Relaxed structures: Pm-3m BaZrO3(100) on I-42d AgInTe2(001)

5 cells of BaZrO3(100) on 2 of AgInTe2(001), with [02-1] along [110]; the film is strained by −2.1% and −2.1% in the plane and +1.2% along its normal. The learned potential PET-MAD placed the film on the substrate, for up to three pairs of terminations. DFT then relaxed up to 6 Å on each side of the interface, with the rest of the substrate held and the rest of the film rigid, and the same atoms of each slab alone.

The interface (14 Ag, 25 Ba, 14 In, 75 O, 28 Te and 25 Zr atoms), relaxed in r2SCAN+rVV10:
181
Lattice="6.4964 6.4964 0 -6.4964 6.4964 0 0 0 57.6" pbc="T T F"
Te -1.902 5.431 6.571
Te 4.595 5.431 6.571
Ag -2.347 3.596 8.434
Ag -2.347 10.092 8.434
In -0.509 6.089 8.732
In 5.988 6.089 8.732
Te 1.646 4.731 9.875
Te 1.646 11.228 9.875
Te -1.735 8.142 10.194
Te 4.761 8.142 10.194
Ag -3.434 6.338 11.633
Ag 3.062 6.338 11.633
In 0.046 3.262 11.664
In 0.046 9.759 11.664
Te -1.624 4.9 13.228
Te 4.872 4.9 13.228
Te -4.872 8.093 13.228
Te 1.624 8.093 13.228
Ag 0 0 14.814
In -3.248 3.248 14.814
In 3.248 3.248 14.814
Ag 0 6.496 14.814
Te -1.596 1.624 16.401
Te 1.596 4.872 16.401
Te -1.596 8.12 16.401
Te 1.596 11.369 16.401
Ag 0 3.248 17.987
In -3.248 6.496 17.987
In 3.248 6.496 17.987
Ag 0 9.745 17.987
Te 1.624 1.652 19.573
Te -1.624 4.845 19.573
Te 1.624 8.148 19.573
Te -1.624 11.341 19.573
In 0 0 21.16
Ag -3.248 3.248 21.16
Ag 3.248 3.248 21.16
In 0 6.496 21.16
Te -4.845 4.872 22.746
Te 1.652 4.872 22.746
Te -1.652 8.12 22.746
Te 4.845 8.12 22.746
In 0.057 3.15 24.297
Ag -3.243 6.489 24.333
Ag 3.361 6.404 24.398
In -0.031 9.741 24.35
Te -1.432 4.98 25.794
Te -4.756 8.172 25.944
Te 1.738 8.186 25.941
Te -1.462 11.433 26.107
In -3.734 4.061 27.075
In 2.47 4.154 27.223
Ag -5.771 6.003 27.426
Ag 0.513 6.194 27.398
Te -3.84 5.533 29.411
Te 0.929 4.626 29.681
O 0.339 4.619 31.774
O -3.357 6.031 31.843
Ba 1.806 1.949 31.885
Ba -2.14 3.267 31.865
Ba 3.171 5.971 31.918
O 5.618 7.21 31.863
Ba -0.802 7.254 31.86
O 1.791 8.479 31.872
O -1.993 9.761 31.864
Ba 0.432 11.054 31.912
O 2.425 3.963 33.808
O -0.129 2.66 33.91
O -1.453 5.249 33.901
Zr -3.399 5.904 33.935
O -5.353 6.543 33.918
O 1.15 6.54 33.922
Zr 5.696 7.211 33.911
Zr 1.788 8.503 33.907
Zr -2.114 9.802 33.903
O 2.438 10.461 33.894
Zr 0.488 4.609 33.965
O 5.023 5.264 33.983
O -2.775 7.861 33.988
O 3.749 7.881 34.002
O -0.162 9.147 34.01
O 0.503 4.6 36.045
Ba 1.798 1.998 36.085
Ba -2.121 3.285 36.083
O -3.399 5.894 36.064
Ba 3.113 5.921 36.082
Ba -0.804 7.236 36.081
O 5.711 7.222 36.082
O 1.795 8.507 36.086
O -2.142 9.816 36.081
Ba 0.48 11.097 36.077
O -0.155 2.66 38.19
O 2.444 3.959 38.19
Zr 0.495 4.609 38.19
O -1.454 5.258 38.19
O 5.042 5.258 38.19
Zr -3.403 5.908 38.19
O -5.352 6.558 38.19
O 1.144 6.558 38.19
Zr 5.692 7.207 38.19
O -2.754 7.857 38.19
O 3.743 7.857 38.19
Zr 1.794 8.506 38.19
O -0.155 9.156 38.19
Zr -2.104 9.806 38.19
O 2.444 10.455 38.19
Ba 1.794 2.01 40.313
Ba -2.104 3.309 40.313
O 0.495 4.609 40.313
O -3.403 5.908 40.313
Ba 3.093 5.908 40.313
Ba -0.805 7.207 40.313
O 5.692 7.207 40.313
O 1.794 8.506 40.313
O -2.104 9.806 40.313
Ba 0.495 11.105 40.313
O -0.155 2.66 42.436
O 2.444 3.959 42.436
Zr 0.495 4.609 42.436
O -1.454 5.258 42.436
O 5.042 5.258 42.436
Zr -3.403 5.908 42.436
O -5.352 6.558 42.436
O 1.144 6.558 42.436
Zr 5.692 7.207 42.436
O -2.754 7.857 42.436
O 3.743 7.857 42.436
Zr 1.794 8.506 42.436
O -0.155 9.156 42.436
Zr -2.104 9.806 42.436
O 2.444 10.455 42.436
Ba 1.794 2.01 44.56
Ba -2.104 3.309 44.56
O 0.495 4.609 44.56
O -3.403 5.908 44.56
Ba 3.093 5.908 44.56
Ba -0.805 7.207 44.56
O 5.692 7.207 44.56
O 1.794 8.506 44.56
O -2.104 9.806 44.56
Ba 0.495 11.105 44.56
O -0.148 2.658 46.667
O 2.446 3.958 46.669
Zr 0.493 4.608 46.663
O -1.452 5.258 46.669
O 5.049 5.256 46.667
Zr -3.405 5.907 46.663
O -5.35 6.557 46.669
O 1.151 6.556 46.667
Zr 5.69 7.207 46.663
O -2.747 7.855 46.667
O 3.745 7.856 46.669
Zr 1.792 8.506 46.663
O -0.153 9.155 46.669
Zr -2.106 9.805 46.663
O 2.45 10.454 46.667
O 0.496 4.607 48.801
O -3.401 5.907 48.801
O 5.693 7.206 48.801
O 1.796 8.505 48.801
O -2.102 9.805 48.801
Ba 1.791 2.01 48.858
Ba -2.107 3.31 48.858
Ba 3.09 5.908 48.858
Ba -0.808 7.207 48.858
Ba 0.492 11.105 48.858
O -0.15 2.656 50.849
Zr 0.493 4.608 50.812
O 5.048 5.255 50.849
Zr -3.405 5.907 50.812
O 1.15 6.554 50.849
Zr 5.69 7.207 50.812
O -2.748 7.853 50.849
Zr 1.792 8.506 50.812
Zr -2.106 9.805 50.812
O 2.449 10.452 50.849
O 2.446 3.954 50.853
O -1.452 5.253 50.853
O -5.35 6.553 50.853
O 3.745 7.852 50.853
O -0.153 9.151 50.853

The strained slab of Pm-3m BaZrO3(100) alone (25 Ba, 75 O and 25 Zr atoms), relaxed in r2SCAN+rVV10:
125
Lattice="6.4964 6.4964 0 -6.4964 6.4964 0 0 0 33.6" pbc="T T F"
O 0.536 4.622 7.293
O -3.357 5.923 7.293
O 5.735 7.222 7.293
O 1.838 8.516 7.293
O -2.058 9.817 7.293
Ba 1.834 2.03 7.407
Ba -2.061 3.331 7.407
Ba 3.132 5.93 7.406
Ba -0.766 7.228 7.407
Ba 0.534 11.125 7.407
O -0.111 2.675 9.389
O 2.486 3.974 9.386
Zr 0.537 4.626 9.362
O -1.412 5.271 9.39
O 5.088 5.274 9.386
Zr -3.361 5.925 9.361
O -5.309 6.574 9.387
O 1.188 6.573 9.389
Zr 5.734 7.224 9.361
O -2.709 7.872 9.389
O 3.785 7.872 9.389
Zr 1.836 8.523 9.361
O -0.112 9.17 9.389
Zr -2.061 9.823 9.361
O 2.485 10.471 9.385
Ba 1.837 2.027 11.545
Ba -2.061 3.326 11.545
O 0.538 4.624 11.525
O -3.361 5.923 11.525
Ba 3.136 5.925 11.545
Ba -0.762 7.224 11.544
O 5.735 7.223 11.525
O 1.837 8.523 11.525
O -2.062 9.823 11.525
Ba 0.537 11.122 11.545
O -0.112 2.676 13.641
O 2.486 3.975 13.641
Zr 0.538 4.625 13.641
O -1.411 5.275 13.641
O 5.085 5.275 13.641
Zr -3.36 5.924 13.641
O -5.309 6.574 13.641
O 1.187 6.574 13.641
Zr 5.735 7.224 13.641
O -2.711 7.873 13.641
O 3.786 7.873 13.641
Zr 1.837 8.523 13.641
O -0.112 9.173 13.641
Zr -2.061 9.822 13.641
O 2.486 10.472 13.641
Ba 1.837 2.027 15.764
Ba -2.061 3.326 15.764
O 0.538 4.625 15.764
O -3.36 5.924 15.764
Ba 3.136 5.924 15.764
Ba -0.762 7.224 15.764
O 5.735 7.224 15.764
O 1.837 8.523 15.764
O -2.061 9.822 15.764
Ba 0.538 11.122 15.764
O -0.112 2.676 17.887
O 2.486 3.975 17.887
Zr 0.538 4.625 17.887
O -1.411 5.275 17.887
O 5.085 5.275 17.887
Zr -3.36 5.924 17.887
O -5.309 6.574 17.887
O 1.187 6.574 17.887
Zr 5.735 7.224 17.887
O -2.711 7.873 17.887
O 3.786 7.873 17.887
Zr 1.837 8.523 17.887
O -0.112 9.173 17.887
Zr -2.061 9.822 17.887
O 2.486 10.472 17.887
Ba 1.837 2.027 20.01
Ba -2.061 3.326 20.01
O 0.538 4.625 20.01
O -3.36 5.924 20.01
Ba 3.136 5.924 20.01
Ba -0.762 7.224 20.01
O 5.735 7.224 20.01
O 1.837 8.523 20.01
O -2.061 9.822 20.01
Ba 0.538 11.122 20.01
O -0.105 2.674 22.118
O 2.489 3.975 22.12
Zr 0.536 4.625 22.113
O -1.409 5.274 22.12
O 5.092 5.273 22.118
Zr -3.362 5.924 22.113
O -5.307 6.574 22.12
O 1.194 6.572 22.118
Zr 5.733 7.223 22.113
O -2.704 7.872 22.118
O 3.788 7.873 22.12
Zr 1.835 8.522 22.113
O -0.11 9.172 22.12
Zr -2.063 9.822 22.113
O 2.493 10.47 22.118
Ba 1.834 2.027 24.308
Ba -2.064 3.326 24.308
O 0.539 4.624 24.252
O -3.359 5.923 24.252
Ba 3.133 5.925 24.308
Ba -0.765 7.224 24.308
O 5.736 7.223 24.252
O 1.839 8.522 24.252
O -2.059 9.821 24.252
Ba 0.535 11.122 24.308
O -0.107 2.673 26.3
O 2.489 3.971 26.304
Zr 0.536 4.625 26.262
O -1.409 5.27 26.304
O 5.09 5.271 26.3
Zr -3.362 5.924 26.262
O -5.307 6.569 26.304
O 1.193 6.571 26.3
Zr 5.733 7.223 26.262
O -2.705 7.87 26.3
O 3.788 7.869 26.304
Zr 1.835 8.523 26.262
O -0.11 9.168 26.304
Zr -2.063 9.822 26.262
O 2.492 10.469 26.3

The interface (14 Ag, 25 Ba, 14 In, 75 O, 28 Te and 25 Zr atoms), relaxed in r2SCAN+rVV10:
181
Lattice="6.4964 6.4964 0 -6.4964 6.4964 0 0 0 57.6" pbc="T T F"
Te -1.902 5.431 6.547
Te 4.595 5.431 6.547
Ag -2.347 3.596 8.411
Ag -2.347 10.092 8.411
In -0.509 6.089 8.708
In 5.988 6.089 8.708
Te 1.646 4.731 9.852
Te 1.646 11.228 9.852
Te -1.735 8.142 10.17
Te 4.761 8.142 10.17
In 0.046 3.262 11.64
Ag -3.434 6.338 11.609
Ag 3.062 6.338 11.609
In 0.046 9.759 11.64
Te -1.624 4.9 13.204
Te 4.872 4.9 13.204
Te -4.872 8.093 13.204
Te 1.624 8.093 13.204
Ag 0 0 14.791
In -3.248 3.248 14.791
In 3.248 3.248 14.791
Ag 0 6.496 14.791
Te -1.596 1.624 16.377
Te 1.596 4.872 16.377
Te -1.596 8.12 16.377
Te 1.596 11.369 16.377
Ag 0 3.248 17.963
In -3.248 6.496 17.963
In 3.248 6.496 17.963
Ag 0 9.745 17.963
Te 1.624 1.652 19.55
Te -1.624 4.845 19.55
Te 1.624 8.148 19.55
Te -1.624 11.341 19.55
In 0 0 21.136
Ag -3.248 3.248 21.136
Ag 3.248 3.248 21.136
In 0 6.496 21.136
Te -4.845 4.872 22.722
Te 1.652 4.872 22.722
Te -1.652 8.12 22.722
Te 4.845 8.12 22.722
In 0.007 3.211 24.294
Ag 3.266 6.478 24.33
In 0.011 9.701 24.301
Ag -3.145 6.403 24.352
Te -4.92 7.973 25.858
Te 1.79 8.248 25.931
Te -1.567 11.385 25.917
Te -1.311 5.049 25.952
In 2.753 3.627 27.201
In -3.637 4.07 27.203
Ag 0.945 6.12 27.45
Ag 0.468 12.363 27.488
Te 1.814 4.601 29.503
Te -4.403 5.225 29.547
O 0.42 1.72 32.047
O -0.901 4.324 32.049
O 0.426 8.196 32.004
Zr -1.524 2.376 32.122
Zr 3.7 4.992 32.082
O -4.772 5.62 32.131
Zr -0.265 6.263 32.123
O -2.189 6.931 32.096
O 4.306 6.93 32.055
Zr -4.126 7.61 32.111
Zr 1.054 10.11 32.074
O -0.878 10.815 32.092
O 3.026 3.031 32.155
O 1.697 5.595 32.195
O 3.017 9.513 32.169
O -1.49 2.358 34.125
Ba 1.08 3.683 34.085
Ba -2.854 4.965 34.073
O 3.703 4.997 34.123
O -0.265 6.291 34.127
O -4.147 7.57 34.124
Ba 2.369 7.562 34.074
Ba -1.54 8.881 34.082
O 1.032 10.138 34.115
Ba -0.221 12.754 34.064
O 3.02 3.02 36.239
O -4.776 5.615 36.237
O 1.713 5.61 36.241
O 3.021 9.521 36.241
O 0.419 1.716 36.281
Zr -1.527 2.37 36.267
O -0.879 4.319 36.259
Zr 3.67 4.974 36.255
Zr -0.236 6.269 36.268
O -2.183 6.92 36.27
O 4.311 6.923 36.268
Zr -4.132 7.567 36.265
O 0.426 8.211 36.272
Zr 1.066 10.162 36.255
O -0.88 10.815 36.272
O -1.53 2.37 38.367
Ba 1.068 3.669 38.367
Ba -2.83 4.969 38.367
O 3.667 4.969 38.367
O -0.231 6.268 38.367
Ba 6.265 6.268 38.367
O -4.129 7.567 38.367
Ba 2.367 7.567 38.367
Ba -1.53 8.866 38.367
O 1.068 10.166 38.367
O 0.419 1.72 40.49
Zr -1.53 2.37 40.49
O 3.017 3.02 40.49
O -0.881 4.319 40.49
Zr 3.667 4.969 40.49
O -4.779 5.618 40.49
O 1.718 5.618 40.49
Zr -0.231 6.268 40.49
O -2.18 6.918 40.49
O 4.316 6.918 40.49
Zr -4.129 7.567 40.49
O 0.419 8.217 40.49
O 3.017 9.516 40.49
Zr 1.068 10.166 40.49
O -0.881 10.815 40.49
O -1.53 2.37 42.614
Ba 1.068 3.669 42.614
Ba -2.83 4.969 42.614
O 3.667 4.969 42.614
O -0.231 6.268 42.614
Ba 6.265 6.268 42.614
O -4.129 7.567 42.614
Ba 2.367 7.567 42.614
Ba -1.53 8.866 42.614
O 1.068 10.166 42.614
O 0.419 1.72 44.737
Zr -1.53 2.37 44.737
O 3.017 3.02 44.737
O -0.881 4.319 44.737
Zr 3.667 4.969 44.737
O -4.779 5.618 44.737
O 1.718 5.618 44.737
Zr -0.231 6.268 44.737
O -2.18 6.918 44.737
O 4.316 6.918 44.737
Zr -4.129 7.567 44.737
O 0.419 8.217 44.737
O 3.017 9.516 44.737
Zr 1.068 10.166 44.737
O -0.881 10.815 44.737
O -1.53 2.37 46.848
Ba 1.067 3.67 46.83
Ba -2.831 4.969 46.83
O 3.667 4.969 46.848
O -0.23 6.268 46.848
Ba 6.264 6.269 46.83
O -4.128 7.567 46.848
Ba 2.366 7.568 46.83
Ba -1.532 8.867 46.83
O 1.069 10.166 46.848
O 0.412 1.712 48.993
Zr -1.533 2.37 49.014
O 3.01 3.02 48.992
O -0.887 4.319 48.992
Zr 3.664 4.969 49.014
O -4.785 5.618 48.992
O 1.712 5.61 48.993
Zr -0.234 6.268 49.014
O -2.186 6.909 48.993
O 4.31 6.917 48.992
Zr -4.132 7.567 49.014
O 0.412 8.217 48.992
O 3.011 9.508 48.993
Zr 1.066 10.166 49.014
O -0.887 10.807 48.993
Ba 1.068 3.674 50.965
Ba -2.829 4.974 50.965
Ba 6.265 6.273 50.965
Ba 2.368 7.572 50.965
Ba -1.53 8.871 50.965
O -1.534 2.365 51.08
O 3.663 4.964 51.08
O -0.235 6.263 51.08
O -4.133 7.562 51.08
O 1.064 10.161 51.08

The strained slab of Pm-3m BaZrO3(100) alone (25 Ba, 75 O and 25 Zr atoms), relaxed in r2SCAN+rVV10:
125
Lattice="6.4964 6.4964 0 -6.4964 6.4964 0 0 0 33.6" pbc="T T F"
O 0.429 1.708 7.298
Zr -1.521 2.358 7.337
O -0.869 4.306 7.297
Zr 3.676 4.957 7.337
O -4.767 5.606 7.297
O 1.729 5.605 7.298
Zr -0.221 6.256 7.337
O -2.169 6.905 7.298
O 4.328 6.905 7.297
Zr -4.119 7.556 7.337
O 0.43 8.204 7.297
O -3.468 9.503 7.297
O 3.028 9.503 7.298
Zr 1.078 10.154 7.337
O -0.87 10.803 7.298
O -1.52 2.357 9.343
Ba 1.077 3.658 9.277
Ba -2.821 4.957 9.277
O 3.677 4.956 9.343
O -0.221 6.255 9.343
O -4.119 7.554 9.343
Ba 2.377 7.556 9.277
Ba -1.521 8.855 9.277
O 1.078 10.153 9.343
Ba -0.222 12.753 9.277
O 0.428 1.707 11.478
Zr -1.521 2.358 11.485
O -0.869 4.306 11.478
Zr 3.677 4.957 11.485
O -4.767 5.606 11.478
O 1.728 5.605 11.478
Zr -0.221 6.256 11.485
O -2.17 6.904 11.478
O 4.328 6.905 11.478
Zr -4.119 7.555 11.485
O 0.43 8.204 11.478
O -3.468 9.503 11.478
O 3.027 9.503 11.478
Zr 1.078 10.154 11.485
O -0.871 10.802 11.478
O -1.521 2.358 13.588
Ba 1.078 3.658 13.588
Ba -2.82 4.957 13.588
O 3.676 4.957 13.588
O -0.221 6.256 13.588
O -4.119 7.555 13.588
Ba 2.377 7.555 13.588
Ba -1.521 8.855 13.588
O 1.078 10.154 13.588
Ba -0.221 12.752 13.588
O 0.428 1.709 15.711
Zr -1.521 2.358 15.711
O -0.871 4.307 15.711
Zr 3.676 4.957 15.711
O -4.769 5.606 15.711
O 1.728 5.607 15.711
Zr -0.221 6.256 15.711
O -2.17 6.906 15.711
O 4.326 6.906 15.711
Zr -4.119 7.555 15.711
O 0.428 8.205 15.711
O -3.47 9.504 15.711
O 3.027 9.504 15.711
Zr 1.078 10.154 15.711
O -0.871 10.804 15.711
O -1.521 2.358 17.835
Ba 1.078 3.658 17.835
Ba -2.82 4.957 17.835
O 3.676 4.957 17.835
O -0.221 6.256 17.835
O -4.119 7.555 17.835
Ba 2.377 7.555 17.835
Ba -1.521 8.855 17.835
O 1.078 10.154 17.835
Ba -0.221 12.752 17.835
O 0.428 1.709 19.958
Zr -1.521 2.358 19.958
O -0.871 4.307 19.958
Zr 3.676 4.957 19.958
O -4.769 5.606 19.958
O 1.728 5.607 19.958
Zr -0.221 6.256 19.958
O -2.17 6.906 19.958
O 4.326 6.906 19.958
Zr -4.119 7.555 19.958
O 0.428 8.205 19.958
O -3.47 9.504 19.958
O 3.027 9.504 19.958
Zr 1.078 10.154 19.958
O -0.871 10.804 19.958
O -1.52 2.358 22.069
Ba 1.076 3.658 22.051
Ba -2.821 4.958 22.051
O 3.677 4.957 22.069
O -0.221 6.256 22.069
O -4.119 7.556 22.069
Ba 2.376 7.556 22.051
Ba -1.522 8.855 22.051
O 1.079 10.154 22.069
Ba -0.223 12.753 22.051
O 0.422 1.7 24.214
Zr -1.523 2.358 24.235
O -0.878 4.307 24.213
Zr 3.674 4.957 24.235
O -4.776 5.606 24.213
O 1.721 5.598 24.214
Zr -0.224 6.256 24.235
O -2.176 6.897 24.214
O 4.319 6.906 24.213
Zr -4.122 7.556 24.235
O 0.422 8.205 24.213
O -3.476 9.504 24.213
O 3.021 9.496 24.214
Zr 1.075 10.154 24.235
O -0.877 10.795 24.214
Ba 1.078 3.663 26.186
Ba -2.82 4.962 26.186
Ba 2.377 7.561 26.186
Ba -1.52 8.86 26.186
Ba -0.221 12.758 26.186
O -1.524 2.354 26.301
O 3.673 4.952 26.301
O -0.225 6.252 26.301
O -4.123 7.551 26.301
O 1.074 10.149 26.301
